Relaxed structures from a DFT study of the etch step (*N)ZrF3 + H2O(g) → *NH + ZrF3(OH)(g) (H2O breaking the last Zr-N back bond; once the site has reacted with 2 HF; Zr in place of the reacting Si atom; the site also has a dative bond to *NH2) on β-Si3N4(0001) with 6.0 NH2 and 6.0 NH per nm²

They can include metastable forms, forms that only their symmetry keeps from distorting, and reference structures, such as a clean host or a free molecule. Many lattices were held, and may come from another functional. Learned potentials proposed many of the starting structures, and made any amorphous part.

A slab (1 F, 43 H, 68 N, 44 Si and 1 Zr atoms), relaxed in r2SCAN+rVV10 with the first 60 atoms held:
157
Lattice="13.1581 0 0 -6.5791 11.3953 0 0 0 22.5" pbc="T T F"
H 10.907 0.976 6
H 6.859 1.361 6
H 1.971 1.461 6
H 4.328 4.775 6
H 0.28 5.159 6
H 8.55 5.26 6
H -2.251 8.573 6
H 6.859 8.958 6
H 1.971 9.058 6
H 4.546 1.866 6.36
H -0.657 2.727 6.36
H 9.269 3.005 6.359
H -2.033 5.664 6.36
H 5.922 6.525 6.36
H 2.689 6.803 6.359
H 4.546 9.463 6.36
H -0.657 10.323 6.36
H -3.89 10.602 6.359
N 8.772 0 7.197
Si 10.487 0.212 7.197
Si 7.731 1.379 7.197
Si 1.52 2.207 7.197
N -0.203 2.392 7.197
N 4.609 2.426 7.197
N 8.752 2.779 7.197
N 2.193 3.798 7.197
Si 3.908 4.011 7.197
Si 1.152 5.177 7.197
Si 8.099 6.006 7.197
N -1.97 6.225 7.197
N 6.376 6.191 7.197
N 2.173 6.577 7.197
N -4.386 7.597 7.197
Si -2.672 7.809 7.197
Si 7.731 8.975 7.197
Si 1.52 9.804 7.197
N -0.203 9.989 7.197
N 4.609 10.023 7.197
N -4.406 10.375 7.197
N 4.386 0 8.649
N 10.985 1.02 8.649
N 1.97 1.372 8.649
N 6.783 1.406 8.649
Si 5.059 1.591 8.649
Si -1.152 2.42 8.649
Si 9.251 3.586 8.649
N -2.193 3.799 8.649
N 4.406 4.818 8.649
N 0.203 5.205 8.649
N 8.549 5.171 8.649
Si -1.52 5.389 8.649
Si 5.427 6.218 8.649
Si 2.672 7.384 8.649
N 4.386 7.597 8.649
N -2.173 8.617 8.649
N 1.97 8.969 8.649
N 6.782 9.003 8.649
Si 5.059 9.188 8.649
Si -1.152 10.017 8.649
Si -3.908 11.183 8.649
N 8.766 0.019 10.138
Si 10.492 0.214 10.107
Si 7.727 1.409 10.112
Si 1.51 2.207 10.098
N -0.219 2.397 10.107
N 4.611 2.413 10.099
N 8.754 2.808 10.105
N 2.197 3.803 10.146
Si 3.914 4.004 10.11
Si 1.159 5.189 10.114
Si 8.084 5.997 10.102
N -1.951 6.211 10.098
N 6.36 6.192 10.094
N 2.182 6.596 10.1
N 8.771 7.579 10.13
Si -2.667 7.791 10.097
Si 7.736 8.961 10.094
Si 1.518 9.817 10.095
N -0.205 9.981 10.084
N 4.612 10.018 10.092
N -4.357 10.312 10.057
N 2.01 1.287 11.42
Si 5.038 1.563 11.548
N -2.171 8.602 11.547
Si -1.139 9.98 11.539
Si -3.872 11.147 11.475
N 10.983 1.014 11.564
N 6.77 1.453 11.576
Si -1.14 2.408 11.593
Si 9.259 3.619 11.565
N 4.432 4.795 11.575
N 0.23 5.22 11.58
N 8.539 5.192 11.566
Si -1.491 5.391 11.566
Si 5.421 6.219 11.557
Si 2.67 7.42 11.554
N 4.392 7.61 11.643
N 1.964 8.995 11.551
N 6.805 9.058 11.558
Si 5.078 9.202 11.555
N -2.166 11.354 11.613
N -2.181 3.806 11.66
N 4.354 2.357 12.938
N -2.024 6.271 12.934
N 6.442 6.277 12.924
N -0.149 10.001 12.931
N 4.557 10.066 12.937
Si 10.466 0.242 13.026
Si 7.725 1.388 13.021
N -0.177 2.361 13.013
N 8.75 2.751 12.951
Si 8.134 6.072 13.008
N 2.163 6.582 12.95
Si -2.67 7.847 13.019
Si 7.725 9.044 13.03
Si 1.545 9.814 13.018
N -4.431 10.467 12.97
Si 3.92 4.051 13.059
Si 1.154 5.195 13.06
N 8.753 0.016 13.179
N -4.38 7.676 13.17
N 2.245 3.91 13.32
Zr 1.796 1.895 13.364
H 9.517 2.674 13.624
H -2.425 5.642 13.631
H 2.918 6.555 13.634
H 6.098 6.96 13.601
H 4.168 9.429 13.633
H -3.669 10.379 13.648
H -0.559 10.603 13.64
H -0.51 3.088 13.656
H 4.766 1.945 13.775
N 6.712 1.416 14.44
N 4.567 4.813 14.448
N 0.123 5.141 14.444
N 8.694 5.248 14.419
N -2.231 8.752 14.422
N 2.102 9.006 14.439
N 6.729 8.957 14.436
N 10.855 1.129 14.454
H 8.438 4.276 14.529
H 5.531 5.11 14.496
H 11.822 1.365 14.627
H -0.556 5.877 14.572
H 1.782 8.062 14.604
H -1.248 8.88 14.619
H 6.08 9.721 14.572
H 6.436 2.338 14.764
H 7.095 0.906 15.226
F 2.191 1.216 15.178
H 10.388 0.81 15.292
H 4.158 4.577 15.34
H 0.594 4.906 15.307
H 8.618 5.76 15.287
H -2.745 8.509 15.259
H 7.255 8.788 15.286
H 2.086 9.562 15.284

A slab (2 F, 44 H, 68 N, 44 Si and 1 Zr atoms), relaxed in r2SCAN+rVV10 with the first 60 atoms held:
159
Lattice="13.1581 0 0 -6.5791 11.3953 0 0 0 22.5" pbc="T T F"
H 10.907 0.976 6
H 6.859 1.361 6
H 1.971 1.461 6
H 4.328 4.775 6
H 0.28 5.159 6
H 8.55 5.26 6
H -2.251 8.573 6
H 6.859 8.958 6
H 1.971 9.058 6
H 4.546 1.866 6.36
H -0.657 2.727 6.36
H 9.269 3.005 6.359
H -2.033 5.664 6.36
H 5.922 6.525 6.36
H 2.689 6.803 6.359
H 4.546 9.463 6.36
H -0.657 10.323 6.36
H -3.89 10.602 6.359
N 8.772 0 7.197
Si 10.487 0.212 7.197
Si 7.731 1.379 7.197
Si 1.52 2.207 7.197
N -0.203 2.392 7.197
N 4.609 2.426 7.197
N 8.752 2.779 7.197
N 2.193 3.798 7.197
Si 3.908 4.011 7.197
Si 1.152 5.177 7.197
Si 8.099 6.006 7.197
N -1.97 6.225 7.197
N 6.376 6.191 7.197
N 2.173 6.577 7.197
N -4.386 7.597 7.197
Si -2.672 7.809 7.197
Si 7.731 8.975 7.197
Si 1.52 9.804 7.197
N -0.203 9.989 7.197
N 4.609 10.023 7.197
N -4.406 10.375 7.197
N 4.386 0 8.649
N 10.985 1.02 8.649
N 1.97 1.372 8.649
N 6.783 1.406 8.649
Si 5.059 1.591 8.649
Si -1.152 2.42 8.649
Si 9.251 3.586 8.649
N -2.193 3.799 8.649
N 4.406 4.818 8.649
N 0.203 5.205 8.649
N 8.549 5.171 8.649
Si -1.52 5.389 8.649
Si 5.427 6.218 8.649
Si 2.672 7.384 8.649
N 4.386 7.597 8.649
N -2.173 8.617 8.649
N 1.97 8.969 8.649
N 6.782 9.003 8.649
Si 5.059 9.188 8.649
Si -1.152 10.017 8.649
Si -3.908 11.183 8.649
N 8.777 0.01 10.136
Si 10.499 0.205 10.111
Si 7.734 1.396 10.104
Si 1.513 2.191 10.128
N -0.223 2.408 10.107
N 4.616 2.415 10.092
N 8.75 2.803 10.099
N 2.193 3.791 10.146
Si 3.909 4.001 10.108
Si 1.159 5.179 10.111
Si 8.076 6.003 10.099
N -1.948 6.223 10.091
N 6.353 6.187 10.097
N 2.177 6.59 10.097
N 8.769 7.583 10.126
Si -2.67 7.799 10.096
Si 7.74 8.969 10.096
Si 1.517 9.809 10.099
N -0.205 9.983 10.085
N 4.621 10.015 10.095
N -4.356 10.324 10.063
N 1.945 1.282 11.492
Si 5.062 1.575 11.539
Si -1.198 2.439 11.534
N -2.173 8.606 11.547
Si -1.144 9.99 11.54
Si -3.876 11.164 11.485
N 10.997 1.004 11.585
N 6.789 1.439 11.562
Si 9.227 3.63 11.552
N 10.941 3.83 11.614
N 4.397 4.797 11.574
N 0.223 5.193 11.579
N 8.516 5.198 11.565
Si -1.498 5.404 11.553
Si 5.407 6.203 11.561
Si 2.672 7.407 11.553
N 4.392 7.603 11.635
N 1.958 8.98 11.553
N 6.815 9.061 11.563
Si 5.089 9.188 11.552
N -2.166 11.372 11.608
N 4.442 2.404 12.897
N 8.748 2.743 12.938
N -2.034 6.268 12.926
N 6.422 6.266 12.934
N 2.184 6.542 12.941
N -0.155 10.001 12.931
N 4.573 10.046 12.931
Si 10.456 0.195 13.039
Si 7.719 1.377 13.02
N -0.299 2.497 13.038
Si 3.867 4.024 13.049
Si 8.115 6.073 13.01
Si -2.675 7.846 13.018
Si 7.733 9.049 13.039
Si 1.538 9.802 13.02
N -4.391 10.455 12.982
Si 1.175 5.164 13.052
N 8.75 0.007 13.164
N -4.385 7.669 13.168
N 2.186 3.812 13.319
H -0.368 3.442 13.442
Zr 1.813 1.733 13.541
H -2.44 5.637 13.617
H 2.938 6.514 13.627
H 6.068 6.939 13.614
H -3.607 10.323 13.631
H -0.535 10.643 13.624
H -0.894 1.984 13.7
H 9.465 2.792 13.657
H 4.244 9.411 13.656
H 4.524 1.872 13.76
N 6.737 1.346 14.437
N 4.447 4.859 14.437
N 0.108 5.132 14.411
N 8.676 5.239 14.421
N -2.235 8.745 14.418
N 2.099 8.992 14.432
N 10.931 0.967 14.509
H 5.426 5.097 14.506
H -0.562 5.878 14.529
N 6.744 8.967 14.45
H 8.309 4.309 14.572
H 1.793 8.046 14.608
H -1.259 8.922 14.605
H 6.207 9.804 14.643
H 6.21 2.16 14.721
F 0.56 0.814 14.821
H 11.826 0.739 14.938
F 3.145 1.367 14.985
H 7.127 0.878 15.244
H 10.214 1.104 15.206
H 4.06 4.539 15.315
H 0.535 4.853 15.284
H 8.631 5.785 15.272
H -2.748 8.53 15.262
H 7.291 8.738 15.273
H 2.137 9.545 15.277

A slab (3 F, 45 H, 68 N, 44 Si and 1 Zr atoms), relaxed in r2SCAN+rVV10 with the first 60 atoms held:
161
Lattice="13.1581 0 0 -6.5791 11.3953 0 0 0 22.5" pbc="T T F"
H 10.907 0.976 6
H 6.859 1.361 6
H 1.971 1.461 6
H 4.328 4.775 6
H 0.28 5.159 6
H 8.55 5.26 6
H -2.251 8.573 6
H 6.859 8.958 6
H 1.971 9.058 6
H 4.546 1.866 6.36
H -0.657 2.727 6.36
H 9.269 3.005 6.359
H -2.033 5.664 6.36
H 5.922 6.525 6.36
H 2.689 6.803 6.359
H 4.546 9.463 6.36
H -0.657 10.323 6.36
H -3.89 10.602 6.359
N 8.772 0 7.197
Si 10.487 0.212 7.197
Si 7.731 1.379 7.197
Si 1.52 2.207 7.197
N -0.203 2.392 7.197
N 4.609 2.426 7.197
N 8.752 2.779 7.197
N 2.193 3.798 7.197
Si 3.908 4.011 7.197
Si 1.152 5.177 7.197
Si 8.099 6.006 7.197
N -1.97 6.225 7.197
N 6.376 6.191 7.197
N 2.173 6.577 7.197
N -4.386 7.597 7.197
Si -2.672 7.809 7.197
Si 7.731 8.975 7.197
Si 1.52 9.804 7.197
N -0.203 9.989 7.197
N 4.609 10.023 7.197
N -4.406 10.375 7.197
N 4.386 0 8.649
N 10.985 1.02 8.649
N 1.97 1.372 8.649
N 6.783 1.406 8.649
Si 5.059 1.591 8.649
Si -1.152 2.42 8.649
Si 9.251 3.586 8.649
N -2.193 3.799 8.649
N 4.406 4.818 8.649
N 0.203 5.205 8.649
N 8.549 5.171 8.649
Si -1.52 5.389 8.649
Si 5.427 6.218 8.649
Si 2.672 7.384 8.649
N 4.386 7.597 8.649
N -2.173 8.617 8.649
N 1.97 8.969 8.649
N 6.782 9.003 8.649
Si 5.059 9.188 8.649
Si -1.152 10.017 8.649
Si -3.908 11.183 8.649
N 8.773 0.005 10.12
Si 10.493 0.2 10.104
Si 7.737 1.392 10.099
Si 1.514 2.219 10.089
N -0.218 2.403 10.109
N 4.625 2.417 10.09
N 8.768 2.792 10.097
N 2.197 3.807 10.138
Si 3.921 3.999 10.107
Si 1.163 5.189 10.097
Si 8.085 6.004 10.099
N -1.958 6.206 10.098
N 6.361 6.186 10.092
N 2.175 6.597 10.1
N 8.774 7.59 10.122
Si -2.666 7.795 10.103
Si 7.74 8.978 10.101
Si 1.505 9.811 10.097
N -0.219 9.987 10.095
N 4.622 10.013 10.096
N -4.394 10.374 10.093
N 2.005 1.353 11.459
N 6.787 1.424 11.545
N 1.958 8.987 11.548
N 10.984 0.998 11.573
Si 5.066 1.578 11.55
Si -1.163 2.401 11.559
Si 9.247 3.6 11.559
N 4.412 4.801 11.561
N 0.217 5.199 11.559
N 8.549 5.178 11.551
Si -1.506 5.388 11.561
Si 5.417 6.205 11.555
Si 2.67 7.422 11.552
N 4.388 7.599 11.644
N -2.167 8.591 11.557
N 6.802 9.001 11.554
Si 5.088 9.182 11.554
Si -1.162 9.994 11.56
Si -3.904 11.183 11.552
N -2.179 3.791 11.683
N -2.184 11.38 11.655
H 2.242 1.998 12.213
N 4.54 2.44 12.925
N 8.736 2.724 12.933
N -2.027 6.238 12.95
N 6.436 6.225 12.922
N -0.164 9.977 12.943
N 4.586 10.053 12.939
N -4.473 10.378 12.945
Si 10.439 0.193 13.027
H 0.248 1.334 12.964
Si 7.7 1.361 13.01
Si 3.92 4.032 13.045
Si 1.195 5.187 12.979
Si 8.123 6.025 13.006
N 2.154 6.592 12.958
Si -2.671 7.836 13.035
Si 7.724 8.974 13.03
Si 1.527 9.797 13.018
N -0.222 2.245 13.066
N 2.16 11.392 13.136
N -4.376 7.611 13.172
N 2.233 3.878 13.273
H 4.147 1.809 13.62
H -2.556 5.62 13.573
H 2.943 6.499 13.603
H 6.082 6.875 13.625
H 4.209 9.416 13.642
H -0.526 10.623 13.643
H -0.998 2.109 13.73
H 9.453 2.747 13.653
H -3.903 10.571 13.764
H -0.768 5.277 14.331
N 6.717 1.292 14.42
N 4.427 4.92 14.432
N 8.691 5.186 14.412
N -2.226 8.708 14.445
N 6.731 8.868 14.44
N 2.126 9.017 14.434
N 10.799 1.002 14.508
N 0.21 5.027 14.451
H 6.045 2.026 14.593
H 8.323 4.259 14.575
H 5.408 5.092 14.587
H 1.849 8.067 14.628
H -1.248 8.867 14.636
H 6.098 9.634 14.623
F 2.417 1.343 14.789
Zr 1.275 2.925 14.887
H 11.656 0.962 15.046
H 10.02 1.075 15.147
H 0.568 5.613 15.203
H 7.158 0.974 15.271
H 3.931 4.707 15.291
H 8.669 5.738 15.26
H -2.741 8.476 15.284
H 7.239 8.621 15.28
H 2.154 9.586 15.269
F -0.274 2.231 15.908
F 2.161 3.915 16.311

A slab (3 F, 45 H, 68 N, 44 Si and 1 Zr atoms), relaxed in r2SCAN+rVV10 with the first 60 atoms held:
161
Lattice="13.1581 0 0 -6.5791 11.3953 0 0 0 22.5" pbc="T T F"
H 10.907 0.976 6
H 6.859 1.361 6
H 1.971 1.461 6
H 4.328 4.775 6
H 0.28 5.159 6
H 8.55 5.26 6
H -2.251 8.573 6
H 6.859 8.958 6
H 1.971 9.058 6
H 4.546 1.866 6.36
H -0.657 2.727 6.36
H 9.269 3.005 6.359
H -2.033 5.664 6.36
H 5.922 6.525 6.36
H 2.689 6.803 6.359
H 4.546 9.463 6.36
H -0.657 10.323 6.36
H -3.89 10.602 6.359
N 8.772 0 7.197
Si 10.487 0.212 7.197
Si 7.731 1.379 7.197
Si 1.52 2.207 7.197
N -0.203 2.392 7.197
N 4.609 2.426 7.197
N 8.752 2.779 7.197
N 2.193 3.798 7.197
Si 3.908 4.011 7.197
Si 1.152 5.177 7.197
Si 8.099 6.006 7.197
N -1.97 6.225 7.197
N 6.376 6.191 7.197
N 2.173 6.577 7.197
N -4.386 7.597 7.197
Si -2.672 7.809 7.197
Si 7.731 8.975 7.197
Si 1.52 9.804 7.197
N -0.203 9.989 7.197
N 4.609 10.023 7.197
N -4.406 10.375 7.197
N 4.386 0 8.649
N 10.985 1.02 8.649
N 1.97 1.372 8.649
N 6.783 1.406 8.649
Si 5.059 1.591 8.649
Si -1.152 2.42 8.649
Si 9.251 3.586 8.649
N -2.193 3.799 8.649
N 4.406 4.818 8.649
N 0.203 5.205 8.649
N 8.549 5.171 8.649
Si -1.52 5.389 8.649
Si 5.427 6.218 8.649
Si 2.672 7.384 8.649
N 4.386 7.597 8.649
N -2.173 8.617 8.649
N 1.97 8.969 8.649
N 6.782 9.003 8.649
Si 5.059 9.188 8.649
Si -1.152 10.017 8.649
Si -3.908 11.183 8.649
N 8.769 0.005 10.117
Si 10.486 0.201 10.101
Si 7.738 1.395 10.1
Si 1.519 2.228 10.075
N -0.216 2.388 10.118
N 4.627 2.42 10.09
N 8.768 2.794 10.098
N 2.199 3.812 10.135
Si 3.924 4.004 10.108
Si 1.162 5.194 10.099
Si 8.085 6.002 10.101
N -1.959 6.203 10.098
N 6.359 6.184 10.095
N 2.175 6.6 10.101
N 8.772 7.588 10.122
Si -2.667 7.793 10.103
Si 7.735 8.974 10.102
Si 1.504 9.812 10.097
N -0.219 9.983 10.094
N 4.621 10.016 10.095
N -4.4 10.373 10.091
N 2.072 1.373 11.44
N 6.787 1.421 11.545
Si 5.073 1.577 11.546
N 1.958 8.991 11.548
Si -3.888 11.17 11.543
N 10.956 1.007 11.565
Si -1.169 2.383 11.581
Si 9.246 3.596 11.568
N 4.404 4.807 11.566
N 0.215 5.198 11.56
N 8.55 5.178 11.553
Si -1.51 5.384 11.564
Si 5.415 6.21 11.56
Si 2.672 7.428 11.553
N 4.389 7.607 11.649
N -2.173 8.593 11.555
N 6.796 9.001 11.553
Si 5.083 9.195 11.561
Si -1.158 9.988 11.561
N -2.174 3.783 11.696
N -2.176 11.378 11.652
H 2.515 2.018 12.097
H 0.748 1.693 12.496
N 4.514 2.44 12.911
N 8.721 2.729 12.939
N -2.033 6.241 12.946
N 6.433 6.224 12.927
N -0.166 9.967 12.945
N 4.578 10.081 12.938
N -4.484 10.388 12.932
Si 10.421 0.226 13.028
Si 7.692 1.364 13.016
N -0.091 2.095 12.981
Si 3.902 4.038 13.049
Si 1.189 5.203 12.983
Si 8.123 6.026 13.009
N 2.153 6.602 12.958
Si -2.678 7.838 13.036
Si 7.719 8.98 13.029
Si 1.525 9.794 13.023
N -4.384 7.616 13.169
N 2.148 11.389 13.152
N 2.213 3.885 13.277
H -0.472 1.265 13.437
H 4.17 1.81 13.633
H 9.471 2.666 13.63
H -2.559 5.625 13.574
H 2.939 6.51 13.607
H 6.079 6.873 13.63
H -0.534 10.61 13.647
H 4.223 9.446 13.654
H -3.971 10.638 13.771
H -0.782 5.298 14.332
N 6.69 1.293 14.416
N 4.415 4.909 14.44
N 0.195 5.04 14.441
N 8.702 5.194 14.409
N -2.232 8.705 14.447
N 6.729 8.889 14.439
N 2.122 9.013 14.439
N 10.729 1.117 14.464
H 6.052 2.055 14.597
H 8.39 4.243 14.553
H 5.398 5.081 14.594
H 1.841 8.063 14.628
H -1.255 8.855 14.648
H 6.115 9.668 14.632
F 2.334 1.316 14.798
H 11.551 1.535 14.883
Zr 1.21 2.915 14.865
H 10.067 0.9 15.196
H 0.561 5.593 15.214
H 7.15 0.994 15.265
H 3.92 4.69 15.297
H 8.675 5.727 15.268
H -2.761 8.49 15.28
H 7.228 8.616 15.276
H 2.123 9.579 15.276
F -0.405 2.39 15.878
F 2.129 3.869 16.3

A slab (3 F, 45 H, 68 N, 44 Si and 1 Zr atoms), relaxed in r2SCAN+rVV10 with the first 60 atoms held:
161
Lattice="13.1581 0 0 -6.5791 11.3953 0 0 0 25" pbc="T T F"
H 10.907 0.976 6
H 6.859 1.361 6
H 1.971 1.461 6
H 4.328 4.775 6
H 0.28 5.159 6
H 8.55 5.26 6
H -2.251 8.573 6
H 6.859 8.958 6
H 1.971 9.058 6
H 4.546 1.866 6.36
H -0.657 2.727 6.36
H 9.269 3.005 6.359
H -2.033 5.664 6.36
H 5.922 6.525 6.36
H 2.689 6.803 6.359
H 4.546 9.463 6.36
H -0.657 10.323 6.36
H -3.89 10.602 6.359
N 8.772 0 7.197
Si 10.487 0.212 7.197
Si 7.731 1.379 7.197
Si 1.52 2.207 7.197
N -0.203 2.392 7.197
N 4.609 2.426 7.197
N 8.752 2.779 7.197
N 2.193 3.798 7.197
Si 3.908 4.011 7.197
Si 1.152 5.177 7.197
Si 8.099 6.006 7.197
N -1.97 6.225 7.197
N 6.376 6.191 7.197
N 2.173 6.577 7.197
N -4.386 7.597 7.197
Si -2.672 7.809 7.197
Si 7.731 8.975 7.197
Si 1.52 9.804 7.197
N -0.203 9.989 7.197
N 4.609 10.023 7.197
N -4.406 10.375 7.197
N 4.386 0 8.649
N 10.985 1.02 8.649
N 1.97 1.372 8.649
N 6.783 1.406 8.649
Si 5.059 1.591 8.649
Si -1.152 2.42 8.649
Si 9.251 3.586 8.649
N -2.193 3.799 8.649
N 4.406 4.818 8.649
N 0.203 5.205 8.649
N 8.549 5.171 8.649
Si -1.52 5.389 8.649
Si 5.427 6.218 8.649
Si 2.672 7.384 8.649
N 4.386 7.597 8.649
N -2.173 8.617 8.649
N 1.97 8.969 8.649
N 6.782 9.003 8.649
Si 5.059 9.188 8.649
Si -1.152 10.017 8.649
Si -3.908 11.183 8.649
N 8.773 0.005 10.121
Si 10.493 0.2 10.104
Si 7.737 1.392 10.1
Si 1.514 2.218 10.089
N -0.218 2.402 10.109
N 4.625 2.416 10.09
N 8.769 2.792 10.098
N 2.197 3.806 10.138
Si 3.921 3.998 10.107
Si 1.163 5.189 10.097
Si 8.085 6.004 10.1
N -1.958 6.206 10.098
N 6.361 6.185 10.093
N 2.175 6.596 10.099
N 8.774 7.59 10.124
Si -2.666 7.795 10.103
Si 7.74 8.978 10.101
Si 1.505 9.811 10.097
N -0.218 9.986 10.095
N 4.623 10.013 10.096
N -4.394 10.374 10.093
N 2.006 1.353 11.459
N 6.787 1.424 11.545
N 1.958 8.987 11.548
N 10.984 0.997 11.573
Si 5.066 1.577 11.55
Si -1.163 2.401 11.559
Si 9.247 3.6 11.56
N 4.412 4.8 11.561
N 0.216 5.199 11.558
N 8.549 5.178 11.552
Si -1.507 5.388 11.561
Si 5.417 6.204 11.556
Si 2.67 7.422 11.552
N 4.388 7.598 11.644
N -2.167 8.591 11.557
N 6.803 9.001 11.554
Si 5.089 9.181 11.554
Si -1.161 9.993 11.56
Si -3.903 11.183 11.553
N -2.179 3.791 11.686
N -2.184 11.38 11.655
H 2.242 1.999 12.212
N 4.541 2.439 12.925
N 8.736 2.724 12.934
N -2.027 6.238 12.949
N 6.435 6.224 12.922
N -0.164 9.976 12.943
N 4.586 10.052 12.938
N -4.473 10.378 12.946
Si 10.439 0.192 13.027
H 0.251 1.334 12.961
Si 7.7 1.36 13.01
Si 3.919 4.031 13.045
Si 1.195 5.184 12.977
Si 8.123 6.025 13.007
N 2.153 6.591 12.957
Si -2.672 7.836 13.035
Si 7.724 8.974 13.031
Si 1.527 9.796 13.018
N -0.222 2.243 13.067
N 2.16 11.392 13.134
N -4.377 7.611 13.174
N 2.232 3.876 13.272
H 4.148 1.809 13.621
H -2.556 5.621 13.573
H 2.941 6.498 13.603
H 6.08 6.873 13.626
H 4.21 9.415 13.642
H -0.527 10.622 13.643
H -0.998 2.101 13.729
H 9.454 2.746 13.652
H -3.899 10.567 13.763
H -0.771 5.272 14.327
N 6.718 1.29 14.421
N 4.426 4.918 14.432
N 0.207 5.023 14.448
N 8.69 5.186 14.413
N -2.228 8.708 14.446
N 6.73 8.868 14.44
N 2.126 9.017 14.434
N 10.8 1.001 14.508
H 6.047 2.024 14.598
H 8.325 4.257 14.572
H 5.407 5.09 14.588
H 1.847 8.068 14.628
H -1.25 8.866 14.638
H 6.097 9.634 14.622
F 2.425 1.349 14.794
Zr 1.273 2.924 14.888
H 11.656 0.958 15.047
H 10.02 1.081 15.145
H 0.563 5.611 15.199
H 7.157 0.965 15.271
H 3.928 4.707 15.29
H 8.66 5.736 15.262
H -2.742 8.472 15.282
H 7.239 8.623 15.281
H 2.155 9.586 15.269
F -0.269 2.222 15.915
F 2.156 3.922 16.308

A slab (3 F, 47 H, 68 N, 1 O, 44 Si and 1 Zr atoms), relaxed in r2SCAN+rVV10 with the first 60 atoms held:
164
Lattice="13.1581 0 0 -6.5791 11.3953 0 0 0 25" pbc="T T F"
H 10.907 0.976 6
H 6.859 1.361 6
H 1.971 1.461 6
H 4.328 4.775 6
H 0.28 5.159 6
H 8.55 5.26 6
H -2.251 8.573 6
H 6.859 8.958 6
H 1.971 9.058 6
H 4.546 1.866 6.36
H -0.657 2.727 6.36
H 9.269 3.005 6.359
H -2.033 5.664 6.36
H 5.922 6.525 6.36
H 2.689 6.803 6.359
H 4.546 9.463 6.36
H -0.657 10.323 6.36
H -3.89 10.602 6.359
N 8.772 0 7.197
Si 10.487 0.212 7.197
Si 7.731 1.379 7.197
Si 1.52 2.207 7.197
N -0.203 2.392 7.197
N 4.609 2.426 7.197
N 8.752 2.779 7.197
N 2.193 3.798 7.197
Si 3.908 4.011 7.197
Si 1.152 5.177 7.197
Si 8.099 6.006 7.197
N -1.97 6.225 7.197
N 6.376 6.191 7.197
N 2.173 6.577 7.197
N -4.386 7.597 7.197
Si -2.672 7.809 7.197
Si 7.731 8.975 7.197
Si 1.52 9.804 7.197
N -0.203 9.989 7.197
N 4.609 10.023 7.197
N -4.406 10.375 7.197
N 4.386 0 8.649
N 10.985 1.02 8.649
N 1.97 1.372 8.649
N 6.783 1.406 8.649
Si 5.059 1.591 8.649
Si -1.152 2.42 8.649
Si 9.251 3.586 8.649
N -2.193 3.799 8.649
N 4.406 4.818 8.649
N 0.203 5.205 8.649
N 8.549 5.171 8.649
Si -1.52 5.389 8.649
Si 5.427 6.218 8.649
Si 2.672 7.384 8.649
N 4.386 7.597 8.649
N -2.173 8.617 8.649
N 1.97 8.969 8.649
N 6.782 9.003 8.649
Si 5.059 9.188 8.649
Si -1.152 10.017 8.649
Si -3.908 11.183 8.649
N 8.773 0.006 10.11
Si 10.492 0.2 10.102
Si 7.736 1.39 10.106
Si 1.516 2.218 10.092
N -0.215 2.399 10.109
N 4.622 2.418 10.099
N 8.767 2.791 10.099
N 2.196 3.806 10.135
Si 3.919 4.005 10.108
Si 1.165 5.191 10.093
Si 8.083 6.003 10.098
N -1.956 6.209 10.096
N 6.357 6.177 10.095
N 2.176 6.597 10.097
N 8.773 7.588 10.11
Si -2.669 7.796 10.104
Si 7.741 8.975 10.096
Si 1.509 9.812 10.095
N -0.215 9.986 10.098
N 4.622 10.013 10.095
N -4.394 10.374 10.096
N 2.024 1.36 11.467
N 8.546 5.177 11.547
Si 2.679 7.426 11.544
N 1.966 8.989 11.543
N 6.801 8.99 11.543
Si 5.093 9.18 11.548
Si -3.895 11.183 11.549
N 10.988 0.996 11.568
N 6.799 1.42 11.568
Si 5.074 1.577 11.553
Si -1.166 2.403 11.556
Si 9.253 3.607 11.554
N 4.377 4.814 11.565
N 0.223 5.206 11.556
Si -1.501 5.39 11.557
Si 5.411 6.198 11.558
N 4.394 7.6 11.639
N -2.178 8.591 11.56
Si -1.162 9.985 11.558
N -2.177 11.376 11.638
N -2.176 3.795 11.669
H 2.238 2 12.232
N 8.763 2.74 12.941
N 6.431 6.208 12.927
N -0.154 9.986 12.935
N 4.606 10.048 12.939
N -4.467 10.371 12.939
Si 10.45 0.183 13.019
H 0.259 1.365 12.966
Si 7.745 1.372 13.027
N 4.566 2.429 12.955
Si 1.207 5.2 12.967
Si 8.125 6.028 13.002
N -2.016 6.229 12.951
N 2.174 6.596 12.952
Si -2.674 7.815 13.046
Si 7.723 8.97 13.017
Si 1.533 9.798 13.014
N -0.243 2.258 13.069
Si 3.904 4.016 13.053
N -4.383 7.614 13.117
N 2.175 11.384 13.091
N 2.215 3.865 13.284
H -2.544 5.609 13.574
H 2.964 6.499 13.594
H 6.087 6.871 13.624
H 4.231 9.414 13.645
H -1.025 2.084 13.724
H 5.26 2.275 13.689
H 9.486 2.776 13.654
H -0.652 10.236 13.781
H -4.204 10.808 13.815
H 4.236 0.62 14.203
H -0.748 5.346 14.343
N 4.443 4.877 14.439
N 0.235 5.103 14.446
N 8.724 5.228 14.411
N 6.752 8.864 14.437
N 2.117 9.033 14.44
N 10.817 0.983 14.506
N 6.925 1.534 14.524
N -2.166 8.462 14.545
H 8.409 4.298 14.638
H 5.418 5.107 14.554
H 1.864 8.077 14.635
H 6.113 9.618 14.643
H -1.177 8.371 14.739
H -2.461 9.396 14.812
H 6.823 2.445 14.947
Zr 1.171 2.989 14.914
O 4.355 0.098 15.016
H 6.339 0.848 14.981
F 1.837 1.134 14.962
H 11.655 0.843 15.053
H 10.034 1.113 15.132
H 0.606 5.706 15.178
H 8.829 5.807 15.233
H 3.982 4.644 15.311
H 7.264 8.584 15.265
H 2.137 9.608 15.272
H 3.611 0.397 15.557
F -0.488 2.705 15.923
F 2.283 3.774 16.306
